Relaxed structures from a DFT study of these cases:
- a single Mo adatom on bare GaN(10-10)
- a 2-atom Mo cluster on bare GaN(10-10)
- a 3-atom Mo cluster on bare GaN(10-10)
- a 4-atom Mo cluster on bare GaN(10-10)
- a 5-atom Mo cluster on bare GaN(10-10)
- a 6-atom Mo cluster on bare GaN(10-10)

They can include metastable forms and reference structures, such as a clean host or a free molecule. Learned potentials proposed many of the starting structures, and made any amorphous part.

A slab (Ga48MoN48, net moment 2 μB), relaxed in r2SCAN+rVV10 with the first 48 atoms held:
97
Lattice="10.8451 0 0 -4.9375 9.0948 0 0 0 27.6" pbc="T T F"
N 8.517 0.959 2
N 0.464 2.475 2
N 3.256 3.991 2
N 6.048 5.507 2
N -2.005 7.022 2
N 0.787 8.538 2
Ga 1.319 0.9 2.248
Ga 4.111 2.416 2.248
Ga 6.903 3.932 2.248
Ga -1.15 5.448 2.248
Ga 1.642 6.964 2.248
Ga 4.434 8.479 2.248
Ga 6.825 0.746 2.797
Ga -1.228 2.262 2.797
Ga 1.564 3.778 2.797
Ga 4.356 5.293 2.797
Ga -3.697 6.809 2.797
Ga -0.904 8.325 2.797
N 3.105 0.939 2.882
N 5.898 2.455 2.882
N -2.156 3.97 2.882
N 0.637 5.486 2.882
N 3.429 7.002 2.882
N -4.624 8.518 2.882
N 7.118 0.207 4.729
N -0.935 1.723 4.729
N 1.857 3.238 4.729
N 4.649 4.754 4.729
N -3.404 6.27 4.729
N -0.612 7.786 4.729
Ga -0.011 0.02 4.779
Ga 2.781 1.536 4.779
Ga 5.573 3.052 4.779
Ga -2.48 4.567 4.779
Ga 0.312 6.083 4.779
Ga 3.105 7.599 4.779
N 1.699 0.199 5.649
Ga 8.215 1.514 5.622
N 4.491 1.715 5.649
Ga 0.162 3.03 5.622
N 7.284 3.231 5.649
Ga 2.955 4.546 5.622
N -0.77 4.747 5.649
Ga 5.747 6.062 5.622
N 2.023 6.263 5.649
Ga -2.306 7.578 5.622
N 4.815 7.778 5.649
Ga 0.486 9.093 5.622
Ga 1.377 0.75 7.48
N 8.502 0.953 7.499
Ga 4.205 2.286 7.48
N 0.455 2.468 7.478
Ga 6.973 3.783 7.526
N 3.267 3.995 7.478
Ga -1.088 5.309 7.505
N 6.061 5.515 7.499
Ga 1.725 6.836 7.505
N -2.012 7.021 7.466
Ga 4.521 8.339 7.526
N 0.792 8.543 7.466
N 3.098 0.952 8.316
Ga 1.532 3.838 8.304
Ga 6.784 0.75 8.407
Ga 9.59 2.286 8.361
N 5.861 2.467 8.445
N 8.668 3.993 8.417
Ga 4.351 5.33 8.361
N 0.619 5.517 8.367
Ga -3.678 6.846 8.407
N 3.422 7.032 8.418
Ga -0.906 8.328 8.369
N -4.616 8.555 8.446
Ga 2.763 1.569 10.081
N 1.85 3.252 10.185
N -0.59 7.747 10.154
N 7.094 0.179 10.299
N -0.911 1.681 10.271
N 4.672 4.713 10.271
Ga 0.324 6.062 10.29
N -3.368 6.274 10.299
Ga 5.575 2.983 10.366
Ga 8.361 4.536 10.354
Ga 3.133 7.585 10.354
Ga -4.892 9.076 10.367
Ga 8.136 1.634 10.902
Ga 0.078 3.183 10.864
Ga 2.874 4.701 10.864
Ga 5.691 6.196 10.902
N -0.771 4.753 11.115
N 2.017 6.267 11.115
N 1.791 0.286 11.155
N 4.368 1.686 11.156
N 7.267 3.207 11.155
Ga -2.214 7.559 11.225
N 4.841 7.78 11.158
Ga 0.452 9.006 11.225
Mo 3.28 0.617 12.523

A slab (Ga48MoN48, net moment 2 μB), relaxed in PBEsol with the first 48 atoms held:
97
Lattice="10.8451 0 0 -4.9375 9.0948 0 0 0 27.6" pbc="T T F"
N 8.517 0.959 2
N 0.464 2.475 2
N 3.256 3.991 2
N 6.048 5.507 2
N -2.005 7.022 2
N 0.787 8.538 2
Ga 1.319 0.9 2.248
Ga 4.111 2.416 2.248
Ga 6.903 3.932 2.248
Ga -1.15 5.448 2.248
Ga 1.642 6.964 2.248
Ga 4.434 8.479 2.248
Ga 6.825 0.746 2.797
Ga -1.228 2.262 2.797
Ga 1.564 3.778 2.797
Ga 4.356 5.293 2.797
Ga -3.697 6.809 2.797
Ga -0.904 8.325 2.797
N 3.105 0.939 2.882
N 5.898 2.455 2.882
N -2.156 3.97 2.882
N 0.637 5.486 2.882
N 3.429 7.002 2.882
N -4.624 8.518 2.882
N 7.118 0.207 4.729
N -0.935 1.723 4.729
N 1.857 3.238 4.729
N 4.649 4.754 4.729
N -3.404 6.27 4.729
N -0.612 7.786 4.729
Ga -0.011 0.02 4.779
Ga 2.781 1.536 4.779
Ga 5.573 3.052 4.779
Ga -2.48 4.567 4.779
Ga 0.312 6.083 4.779
Ga 3.105 7.599 4.779
N 1.699 0.199 5.649
Ga 8.215 1.514 5.622
N 4.491 1.715 5.649
Ga 0.162 3.03 5.622
N 7.284 3.231 5.649
Ga 2.955 4.546 5.622
N -0.77 4.747 5.649
Ga 5.747 6.062 5.622
N 2.023 6.263 5.649
Ga -2.306 7.578 5.622
N 4.815 7.778 5.649
Ga 0.486 9.093 5.622
Ga 1.38 0.749 7.486
N 8.5 0.951 7.504
Ga 4.204 2.282 7.486
N 0.455 2.465 7.478
Ga 6.971 3.781 7.529
N 3.27 3.993 7.478
Ga -1.095 5.315 7.501
N 6.064 5.517 7.504
Ga 1.724 6.845 7.501
N -2.011 7.03 7.47
Ga 4.524 8.34 7.529
N 0.785 8.548 7.47
Ga 1.528 3.845 8.292
Ga 6.781 0.744 8.422
N 3.095 0.958 8.357
Ga 9.591 2.283 8.368
N 8.669 3.992 8.418
Ga 4.353 5.327 8.369
N 0.618 5.52 8.35
Ga -3.671 6.845 8.422
N 3.422 7.031 8.418
Ga -0.905 8.326 8.401
N 5.86 2.464 8.457
N -4.611 8.555 8.457
Ga 2.726 1.638 10.09
N 1.82 3.306 10.174
N -0.576 7.721 10.164
N 7.088 0.17 10.311
N 9.932 1.677 10.277
Ga 8.356 4.524 10.347
N 4.675 4.711 10.277
Ga 0.339 6.035 10.261
N -3.357 6.275 10.311
Ga 3.146 7.584 10.347
Ga 5.581 2.978 10.376
Ga -4.891 9.068 10.376
Ga 8.131 1.625 10.91
Ga 0.062 3.184 10.89
Ga 2.881 4.714 10.891
Ga 5.7 6.193 10.91
N -0.784 4.77 11.136
N 2.011 6.288 11.136
N 7.27 3.205 11.174
N 4.844 7.776 11.174
N 1.707 0.447 11.277
N 4.279 1.844 11.277
Ga -2.117 7.4 11.366
Ga 0.532 8.838 11.366
Mo 3.289 0.602 12.36

A slab (Ga48MoN48, net moment 2 μB), relaxed in rev-vdW-DF2 with the first 48 atoms held:
97
Lattice="10.8451 0 0 -4.9375 9.0948 0 0 0 27.6" pbc="T T F"
N 8.517 0.959 2
N 0.464 2.475 2
N 3.256 3.991 2
N 6.048 5.507 2
N -2.005 7.022 2
N 0.787 8.538 2
Ga 1.319 0.9 2.248
Ga 4.111 2.416 2.248
Ga 6.903 3.932 2.248
Ga -1.15 5.448 2.248
Ga 1.642 6.964 2.248
Ga 4.434 8.479 2.248
Ga 6.825 0.746 2.797
Ga -1.228 2.262 2.797
Ga 1.564 3.778 2.797
Ga 4.356 5.293 2.797
Ga -3.697 6.809 2.797
Ga -0.904 8.325 2.797
N 3.105 0.939 2.882
N 5.898 2.455 2.882
N -2.156 3.97 2.882
N 0.637 5.486 2.882
N 3.429 7.002 2.882
N -4.624 8.518 2.882
N 7.118 0.207 4.729
N -0.935 1.723 4.729
N 1.857 3.238 4.729
N 4.649 4.754 4.729
N -3.404 6.27 4.729
N -0.612 7.786 4.729
Ga -0.011 0.02 4.779
Ga 2.781 1.536 4.779
Ga 5.573 3.052 4.779
Ga -2.48 4.567 4.779
Ga 0.312 6.083 4.779
Ga 3.105 7.599 4.779
N 1.699 0.199 5.649
Ga 8.215 1.514 5.622
N 4.491 1.715 5.649
Ga 0.162 3.03 5.622
N 7.284 3.231 5.649
Ga 2.955 4.546 5.622
N -0.77 4.747 5.649
Ga 5.747 6.062 5.622
N 2.023 6.263 5.649
Ga -2.306 7.578 5.622
N 4.815 7.778 5.649
Ga 0.486 9.093 5.622
Ga 1.381 0.746 7.503
N 8.499 0.953 7.517
Ga 4.206 2.279 7.503
N 0.454 2.465 7.491
Ga 6.972 3.779 7.547
N 3.27 3.994 7.491
Ga -1.096 5.313 7.518
N 6.064 5.518 7.517
Ga 1.726 6.845 7.518
N -2.012 7.033 7.487
Ga 4.525 8.338 7.547
N 0.782 8.55 7.487
Ga 1.529 3.842 8.322
N 3.095 0.957 8.392
Ga 9.594 2.279 8.402
Ga 4.355 5.323 8.402
N 0.617 5.522 8.383
Ga -0.902 8.32 8.444
Ga 6.783 0.741 8.456
N 5.859 2.466 8.494
N 8.669 3.992 8.454
Ga -3.669 6.842 8.456
N 3.422 7.031 8.454
N -4.612 8.556 8.494
Ga 2.727 1.635 10.134
N 1.818 3.31 10.215
N -0.58 7.729 10.225
N 9.93 1.681 10.321
N 4.673 4.715 10.321
Ga 0.338 6.036 10.303
N 7.088 0.171 10.355
Ga 5.581 2.977 10.429
Ga 8.354 4.52 10.395
N -3.357 6.276 10.355
Ga 3.151 7.582 10.395
Ga -4.89 9.068 10.429
Ga 8.134 1.617 10.997
Ga 0.068 3.177 10.979
Ga 2.883 4.705 10.979
Ga 5.706 6.186 10.997
N -0.786 4.775 11.204
N 2.009 6.292 11.204
N 7.267 3.207 11.251
N 4.845 7.779 11.251
N 1.698 0.472 11.355
N 4.263 1.865 11.355
Ga -2.108 7.369 11.465
Ga 0.554 8.813 11.466
Mo 3.282 0.614 12.439

A slab (Ga48Mo2N48), relaxed in r2SCAN+rVV10 with the first 48 atoms held:
98
Lattice="10.8451 0 0 -4.9375 9.0948 0 0 0 27.6" pbc="T T F"
N 8.517 0.959 2
N 0.464 2.475 2
N 3.256 3.991 2
N 6.048 5.507 2
N -2.005 7.022 2
N 0.787 8.538 2
Ga 1.319 0.9 2.248
Ga 4.111 2.416 2.248
Ga 6.903 3.932 2.248
Ga -1.15 5.448 2.248
Ga 1.642 6.964 2.248
Ga 4.434 8.479 2.248
Ga 6.825 0.746 2.797
Ga -1.228 2.262 2.797
Ga 1.564 3.778 2.797
Ga 4.356 5.293 2.797
Ga -3.697 6.809 2.797
Ga -0.904 8.325 2.797
N 3.105 0.939 2.882
N 5.898 2.455 2.882
N -2.156 3.97 2.882
N 0.637 5.486 2.882
N 3.429 7.002 2.882
N -4.624 8.518 2.882
N 7.118 0.207 4.729
N -0.935 1.723 4.729
N 1.857 3.238 4.729
N 4.649 4.754 4.729
N -3.404 6.27 4.729
N -0.612 7.786 4.729
Ga -0.011 0.02 4.779
Ga 2.781 1.536 4.779
Ga 5.573 3.052 4.779
Ga -2.48 4.567 4.779
Ga 0.312 6.083 4.779
Ga 3.105 7.599 4.779
N 1.699 0.199 5.649
Ga 8.215 1.514 5.622
N 4.491 1.715 5.649
Ga 0.162 3.03 5.622
N 7.284 3.231 5.649
Ga 2.955 4.546 5.622
N -0.77 4.747 5.649
Ga 5.747 6.062 5.622
N 2.023 6.263 5.649
Ga -2.306 7.578 5.622
N 4.815 7.778 5.649
Ga 0.486 9.093 5.622
Ga 1.391 0.754 7.492
N 8.502 0.953 7.488
Ga 4.194 2.276 7.492
N 0.459 2.468 7.476
Ga 6.973 3.787 7.513
N 3.265 3.991 7.476
Ga -1.085 5.312 7.502
N 6.061 5.515 7.488
Ga 1.72 6.835 7.502
N -2.001 7.03 7.475
Ga 4.518 8.341 7.513
N 0.779 8.539 7.475
Ga 9.589 2.288 8.345
Ga 1.537 3.827 8.316
Ga 4.349 5.331 8.345
Ga 6.785 0.749 8.39
N 3.096 0.956 8.37
N 5.868 2.47 8.431
N 8.67 3.991 8.402
N 0.621 5.516 8.371
Ga -3.677 6.845 8.39
N 3.422 7.03 8.402
Ga -0.91 8.334 8.408
N -4.621 8.552 8.431
Ga 2.78 1.538 10.185
N 9.913 1.693 10.248
N 1.854 3.244 10.194
N 4.672 4.736 10.248
N -0.593 7.752 10.221
N 7.109 0.169 10.257
Ga 5.599 3.026 10.328
Ga 8.368 4.526 10.328
Ga 0.33 6.05 10.287
N -3.367 6.257 10.257
Ga 3.138 7.574 10.328
Ga 5.904 9.079 10.328
Ga 8.12 1.632 10.88
Ga 0.08 3.175 10.864
Ga 2.878 4.694 10.864
Ga 5.7 6.206 10.88
N -0.774 4.751 11.113
N 2.021 6.269 11.113
N 1.688 0.339 11.174
N 4.38 1.801 11.174
N 7.275 3.216 11.156
N 4.832 7.778 11.156
Ga -2.205 7.466 11.27
Ga 0.524 8.947 11.27
Mo 2.317 0.124 13.015
Mo 4.218 1.155 13.015

A slab (Ga48Mo2N48), relaxed in r2SCAN+rVV10 with the first 48 atoms held:
98
Lattice="10.8451 0 0 -4.9375 9.0948 0 0 0 27.6" pbc="T T F"
N 8.517 0.959 2
N 0.464 2.475 2
N 3.256 3.991 2
N 6.048 5.507 2
N -2.005 7.022 2
N 0.787 8.538 2
Ga 1.319 0.9 2.248
Ga 4.111 2.416 2.248
Ga 6.903 3.932 2.248
Ga -1.15 5.448 2.248
Ga 1.642 6.964 2.248
Ga 4.434 8.479 2.248
Ga 6.825 0.746 2.797
Ga -1.228 2.262 2.797
Ga 1.564 3.778 2.797
Ga 4.356 5.293 2.797
Ga -3.697 6.809 2.797
Ga -0.904 8.325 2.797
N 3.105 0.939 2.882
N 5.898 2.455 2.882
N -2.156 3.97 2.882
N 0.637 5.486 2.882
N 3.429 7.002 2.882
N -4.624 8.518 2.882
N 7.118 0.207 4.729
N -0.935 1.723 4.729
N 1.857 3.238 4.729
N 4.649 4.754 4.729
N -3.404 6.27 4.729
N -0.612 7.786 4.729
Ga -0.011 0.02 4.779
Ga 2.781 1.536 4.779
Ga 5.573 3.052 4.779
Ga -2.48 4.567 4.779
Ga 0.312 6.083 4.779
Ga 3.105 7.599 4.779
N 1.699 0.199 5.649
Ga 8.215 1.514 5.622
N 4.491 1.715 5.649
Ga 0.162 3.03 5.622
N 7.284 3.231 5.649
Ga 2.955 4.546 5.622
N -0.77 4.747 5.649
Ga 5.747 6.062 5.622
N 2.023 6.263 5.649
Ga -2.306 7.578 5.622
N 4.815 7.778 5.649
Ga 0.486 9.093 5.622
Ga 1.402 0.76 7.492
N 8.512 0.952 7.476
Ga 4.181 2.271 7.513
N 0.473 2.475 7.476
Ga 6.968 3.797 7.502
N 3.269 3.999 7.488
Ga -1.072 5.319 7.503
N 6.052 5.514 7.475
Ga 1.726 6.825 7.513
N -2.013 7.023 7.475
Ga 4.506 8.333 7.492
N 0.773 8.532 7.488
Ga 6.797 0.772 8.345
Ga -1.255 2.311 8.316
Ga 1.557 3.815 8.345
N 3.075 0.955 8.431
N 5.877 2.475 8.402
N -2.171 4 8.371
Ga 4.376 5.328 8.39
N 0.63 5.515 8.402
Ga -3.702 6.818 8.408
N 3.432 7.036 8.431
Ga -0.944 8.328 8.39
N -4.634 8.535 8.369
Ga -0.012 0.022 10.185
N 7.12 0.177 10.248
N -0.938 1.728 10.194
N 1.88 3.22 10.247
N -3.385 6.236 10.221
Ga 2.807 1.51 10.329
Ga 5.576 3.01 10.329
Ga -2.462 4.535 10.288
N 4.686 4.741 10.257
Ga 0.346 6.058 10.329
Ga 3.113 7.564 10.329
N -0.621 7.748 10.257
Ga 5.327 0.116 10.881
Ga 8.133 1.659 10.864
Ga 0.086 3.178 10.864
Ga 2.908 4.691 10.881
N 7.279 3.235 11.114
N -0.771 4.753 11.113
N 1.588 0.284 11.172
N 4.482 1.701 11.157
N 2.04 6.262 11.157
N 4.804 7.918 11.173
Ga 5.848 5.952 11.271
Ga -2.269 7.433 11.27
Mo 5.434 7.703 13.016
Mo -3.512 8.734 13.015

A slab (Ga48Mo2N48), relaxed in PBEsol with the first 48 atoms held:
98
Lattice="10.8451 0 0 -4.9375 9.0948 0 0 0 27.6" pbc="T T F"
N 8.517 0.959 2
N 0.464 2.475 2
N 3.256 3.991 2
N 6.048 5.507 2
N -2.005 7.022 2
N 0.787 8.538 2
Ga 1.319 0.9 2.248
Ga 4.111 2.416 2.248
Ga 6.903 3.932 2.248
Ga -1.15 5.448 2.248
Ga 1.642 6.964 2.248
Ga 4.434 8.479 2.248
Ga 6.825 0.746 2.797
Ga -1.228 2.262 2.797
Ga 1.564 3.778 2.797
Ga 4.356 5.293 2.797
Ga -3.697 6.809 2.797
Ga -0.904 8.325 2.797
N 3.105 0.939 2.882
N 5.898 2.455 2.882
N -2.156 3.97 2.882
N 0.637 5.486 2.882
N 3.429 7.002 2.882
N -4.624 8.518 2.882
N 7.118 0.207 4.729
N -0.935 1.723 4.729
N 1.857 3.238 4.729
N 4.649 4.754 4.729
N -3.404 6.27 4.729
N -0.612 7.786 4.729
Ga -0.011 0.02 4.779
Ga 2.781 1.536 4.779
Ga 5.573 3.052 4.779
Ga -2.48 4.567 4.779
Ga 0.312 6.083 4.779
Ga 3.105 7.599 4.779
N 1.699 0.199 5.649
Ga 8.215 1.514 5.622
N 4.491 1.715 5.649
Ga 0.162 3.03 5.622
N 7.284 3.231 5.649
Ga 2.955 4.546 5.622
N -0.77 4.747 5.649
Ga 5.747 6.062 5.622
N 2.023 6.263 5.649
Ga -2.306 7.578 5.622
N 4.815 7.778 5.649
Ga 0.486 9.093 5.622
Ga 1.392 0.753 7.498
N 8.501 0.952 7.492
Ga 4.194 2.274 7.498
N 0.459 2.466 7.477
Ga 6.971 3.784 7.519
N 3.267 3.99 7.477
Ga -1.088 5.314 7.502
N 6.063 5.516 7.492
Ga 1.721 6.838 7.502
N -2.001 7.033 7.479
Ga 4.521 8.342 7.519
N 0.777 8.541 7.479
Ga 1.537 3.827 8.318
Ga 6.784 0.747 8.402
N 3.095 0.958 8.387
Ga 9.591 2.286 8.354
N 5.865 2.469 8.448
N 8.67 3.99 8.407
Ga 4.351 5.328 8.354
N 0.621 5.515 8.366
Ga -3.675 6.844 8.402
N 3.423 7.029 8.407
Ga -0.909 8.334 8.421
N -4.619 8.553 8.448
Ga 2.768 1.56 10.199
N 1.842 3.266 10.192
N -0.583 7.734 10.227
N 7.11 0.159 10.268
N 9.908 1.694 10.257
Ga 8.366 4.514 10.331
N 4.674 4.741 10.257
Ga 0.341 6.031 10.276
N -3.36 6.251 10.268
Ga 3.15 7.569 10.33
Ga 5.595 3.026 10.351
Ga 5.906 9.082 10.351
Ga 8.114 1.63 10.887
Ga 0.075 3.176 10.886
Ga 2.881 4.699 10.886
Ga 5.705 6.21 10.887
N -0.782 4.761 11.137
N 2.017 6.281 11.137
N 1.659 0.419 11.234
N 4.329 1.871 11.235
N 7.272 3.215 11.18
N 4.834 7.779 11.18
Ga -2.157 7.396 11.319
Ga 0.558 8.868 11.319
Mo 2.357 0.099 12.996
Mo 4.219 1.11 12.996

A slab (Ga48Mo2N48), relaxed in rev-vdW-DF2 with the first 48 atoms held:
98
Lattice="10.8451 0 0 -4.9375 9.0948 0 0 0 27.6" pbc="T T F"
N 8.517 0.959 2
N 0.464 2.475 2
N 3.256 3.991 2
N 6.048 5.507 2
N -2.005 7.022 2
N 0.787 8.538 2
Ga 1.319 0.9 2.248
Ga 4.111 2.416 2.248
Ga 6.903 3.932 2.248
Ga -1.15 5.448 2.248
Ga 1.642 6.964 2.248
Ga 4.434 8.479 2.248
Ga 6.825 0.746 2.797
Ga -1.228 2.262 2.797
Ga 1.564 3.778 2.797
Ga 4.356 5.293 2.797
Ga -3.697 6.809 2.797
Ga -0.904 8.325 2.797
N 3.105 0.939 2.882
N 5.898 2.455 2.882
N -2.156 3.97 2.882
N 0.637 5.486 2.882
N 3.429 7.002 2.882
N -4.624 8.518 2.882
N 7.118 0.207 4.729
N -0.935 1.723 4.729
N 1.857 3.238 4.729
N 4.649 4.754 4.729
N -3.404 6.27 4.729
N -0.612 7.786 4.729
Ga -0.011 0.02 4.779
Ga 2.781 1.536 4.779
Ga 5.573 3.052 4.779
Ga -2.48 4.567 4.779
Ga 0.312 6.083 4.779
Ga 3.105 7.599 4.779
N 1.699 0.199 5.649
Ga 8.215 1.514 5.622
N 4.491 1.715 5.649
Ga 0.162 3.03 5.622
N 7.284 3.231 5.649
Ga 2.955 4.546 5.622
N -0.77 4.747 5.649
Ga 5.747 6.062 5.622
N 2.023 6.263 5.649
Ga -2.306 7.578 5.622
N 4.815 7.778 5.649
Ga 0.486 9.093 5.622
Ga 1.395 0.749 7.516
N 8.499 0.952 7.507
Ga 4.196 2.27 7.516
N 0.459 2.464 7.488
Ga 6.971 3.781 7.537
N 3.268 3.989 7.488
Ga -1.09 5.313 7.516
N 6.064 5.517 7.507
Ga 1.723 6.84 7.516
N -2.002 7.037 7.495
Ga 4.524 8.34 7.537
N 0.773 8.544 7.495
Ga 1.539 3.824 8.345
Ga 6.786 0.742 8.439
N 3.095 0.959 8.433
Ga 9.595 2.28 8.387
N 8.671 3.988 8.438
Ga 4.353 5.322 8.387
N 0.621 5.515 8.388
Ga -3.672 6.84 8.44
N 3.424 7.027 8.438
N 5.863 2.469 8.489
Ga -0.906 8.328 8.467
N -4.617 8.555 8.489
Ga 2.759 1.577 10.245
N 1.83 3.288 10.227
N 7.111 0.151 10.314
N 9.903 1.7 10.301
N 4.672 4.748 10.301
Ga 0.351 6.013 10.301
N -3.353 6.246 10.314
N -0.577 7.722 10.279
Ga 5.591 3.027 10.406
Ga 8.363 4.497 10.37
Ga 3.165 7.563 10.37
Ga 5.908 9.087 10.406
Ga 8.113 1.614 10.974
Ga 0.08 3.164 10.995
Ga 2.887 4.689 10.995
Ga 5.719 6.202 10.974
N -0.79 4.771 11.206
N 2.013 6.293 11.206
N 1.631 0.491 11.336
N 4.285 1.932 11.335
N 7.267 3.212 11.256
N 4.84 7.782 11.256
Ga -2.104 7.302 11.434
Ga 0.607 8.773 11.434
Mo 2.348 0.081 13.051
Mo 4.238 1.107 13.051

A slab (Ga48Mo3N48, net moment 2 μB), relaxed in r2SCAN+rVV10 with the first 48 atoms held:
99
Lattice="10.8451 0 0 -4.9375 9.0948 0 0 0 27.6" pbc="T T F"
N 8.517 0.959 2
N 0.464 2.475 2
N 3.256 3.991 2
N 6.048 5.507 2
N -2.005 7.022 2
N 0.787 8.538 2
Ga 1.319 0.9 2.248
Ga 4.111 2.416 2.248
Ga 6.903 3.932 2.248
Ga -1.15 5.448 2.248
Ga 1.642 6.964 2.248
Ga 4.434 8.479 2.248
Ga 6.825 0.746 2.797
Ga -1.228 2.262 2.797
Ga 1.564 3.778 2.797
Ga 4.356 5.293 2.797
Ga -3.697 6.809 2.797
Ga -0.904 8.325 2.797
N 3.105 0.939 2.882
N 5.898 2.455 2.882
N -2.156 3.97 2.882
N 0.637 5.486 2.882
N 3.429 7.002 2.882
N -4.624 8.518 2.882
N 7.118 0.207 4.729
N -0.935 1.723 4.729
N 1.857 3.238 4.729
N 4.649 4.754 4.729
N -3.404 6.27 4.729
N -0.612 7.786 4.729
Ga -0.011 0.02 4.779
Ga 2.781 1.536 4.779
Ga 5.573 3.052 4.779
Ga -2.48 4.567 4.779
Ga 0.312 6.083 4.779
Ga 3.105 7.599 4.779
N 1.699 0.199 5.649
Ga 8.215 1.514 5.622
N 4.491 1.715 5.649
Ga 0.162 3.03 5.622
N 7.284 3.231 5.649
Ga 2.955 4.546 5.622
N -0.77 4.747 5.649
Ga 5.747 6.062 5.622
N 2.023 6.263 5.649
Ga -2.306 7.578 5.622
N 4.815 7.778 5.649
Ga 0.486 9.093 5.622
Ga 1.401 0.758 7.533
N 8.525 0.966 7.461
Ga 4.172 2.264 7.495
N 0.46 2.475 7.493
Ga 6.997 3.798 7.495
N 3.25 3.979 7.478
Ga -1.076 5.302 7.532
N 6.061 5.506 7.478
Ga 1.7 6.822 7.493
N -2.003 7.026 7.493
Ga 4.522 8.354 7.493
N 0.776 8.535 7.461
Ga 6.81 0.773 8.34
Ga 4.348 5.31 8.32
N 3.43 7 8.332
N 3.102 0.977 8.448
Ga 9.585 2.284 8.385
N 5.88 2.485 8.358
Ga 1.547 3.803 8.367
N 8.659 3.994 8.448
N 0.629 5.514 8.431
Ga -3.708 6.838 8.368
Ga -0.905 8.363 8.385
N 6.201 8.539 8.431
N 7.143 0.161 10.1
N -0.913 1.72 10.25
Ga 5.588 3.023 10.196
N 4.654 4.746 10.231
Ga 3.118 7.574 10.169
N 1.894 3.23 10.287
N 7.427 6.237 10.287
N -0.621 7.767 10.251
Ga 0 0.012 10.366
Ga 2.838 1.508 10.394
Ga 8.357 4.505 10.394
Ga 0.313 6.07 10.366
Ga 0.094 3.176 10.9
Ga 2.875 4.729 10.899
Ga 5.637 6.229 10.901
Ga -2.39 7.716 10.9
Ga 8.239 1.486 11.142
Ga 0.498 9.06 11.143
N 1.703 0.205 11.158
N 4.559 1.744 11.213
N 7.222 3.19 11.211
N -0.777 4.745 11.157
N 2.039 6.336 11.174
N 4.742 7.806 11.177
Mo 6.196 1.909 12.719
Mo 2.468 8.779 12.752
Mo 6.691 1.016 14.581

A slab (Ga48Mo3N48), relaxed in r2SCAN+rVV10 with the first 48 atoms held:
99
Lattice="10.8451 0 0 -4.9375 9.0948 0 0 0 27.6" pbc="T T F"
N 8.517 0.959 2
N 0.464 2.475 2
N 3.256 3.991 2
N 6.048 5.507 2
N -2.005 7.022 2
N 0.787 8.538 2
Ga 1.319 0.9 2.248
Ga 4.111 2.416 2.248
Ga 6.903 3.932 2.248
Ga -1.15 5.448 2.248
Ga 1.642 6.964 2.248
Ga 4.434 8.479 2.248
Ga 6.825 0.746 2.797
Ga -1.228 2.262 2.797
Ga 1.564 3.778 2.797
Ga 4.356 5.293 2.797
Ga -3.697 6.809 2.797
Ga -0.904 8.325 2.797
N 3.105 0.939 2.882
N 5.898 2.455 2.882
N -2.156 3.97 2.882
N 0.637 5.486 2.882
N 3.429 7.002 2.882
N -4.624 8.518 2.882
N 7.118 0.207 4.729
N -0.935 1.723 4.729
N 1.857 3.238 4.729
N 4.649 4.754 4.729
N -3.404 6.27 4.729
N -0.612 7.786 4.729
Ga -0.011 0.02 4.779
Ga 2.781 1.536 4.779
Ga 5.573 3.052 4.779
Ga -2.48 4.567 4.779
Ga 0.312 6.083 4.779
Ga 3.105 7.599 4.779
N 1.699 0.199 5.649
Ga 8.215 1.514 5.622
N 4.491 1.715 5.649
Ga 0.162 3.03 5.622
N 7.284 3.231 5.649
Ga 2.955 4.546 5.622
N -0.77 4.747 5.649
Ga 5.747 6.062 5.622
N 2.023 6.263 5.649
Ga -2.306 7.578 5.622
N 4.815 7.778 5.649
Ga 0.486 9.093 5.622
Ga 1.401 0.759 7.531
N 8.524 0.966 7.462
Ga 4.171 2.264 7.492
N 0.459 2.474 7.492
Ga 6.998 3.799 7.492
N 3.25 3.981 7.478
Ga -1.076 5.302 7.531
N 6.06 5.507 7.478
Ga 1.701 6.823 7.496
N -2.002 7.027 7.492
Ga 4.52 8.353 7.496
N 0.777 8.535 7.462
Ga 6.814 0.767 8.35
Ga 4.343 5.318 8.319
N 3.426 7.007 8.343
N 3.103 0.977 8.448
Ga 9.585 2.282 8.386
N 5.882 2.482 8.351
Ga 1.546 3.803 8.365
N 8.658 3.994 8.447
N 0.627 5.513 8.428
Ga -3.708 6.839 8.366
Ga -0.903 8.363 8.386
N 6.202 8.54 8.429
N 7.141 0.165 10.116
Ga 5.584 3.03 10.173
N 4.654 4.746 10.224
Ga 3.116 7.577 10.195
N -0.914 1.718 10.251
N 1.893 3.225 10.282
N 7.432 6.235 10.283
N -0.619 7.766 10.252
Ga 0.002 0.009 10.363
Ga 2.834 1.506 10.39
Ga 8.361 4.508 10.389
Ga 0.314 6.066 10.363
Ga 0.094 3.174 10.898
Ga 2.877 4.721 10.896
Ga 5.642 6.224 10.898
Ga -2.389 7.715 10.899
N 1.704 0.204 11.158
Ga 8.249 1.478 11.16
N 4.556 1.751 11.206
N 7.217 3.196 11.204
N -0.776 4.743 11.157
N 2.037 6.322 11.168
N 4.755 7.8 11.17
Ga 0.5 9.047 11.162
Mo 6.164 1.968 12.656
Mo 2.427 8.855 12.834
Mo 6.629 1.129 14.605
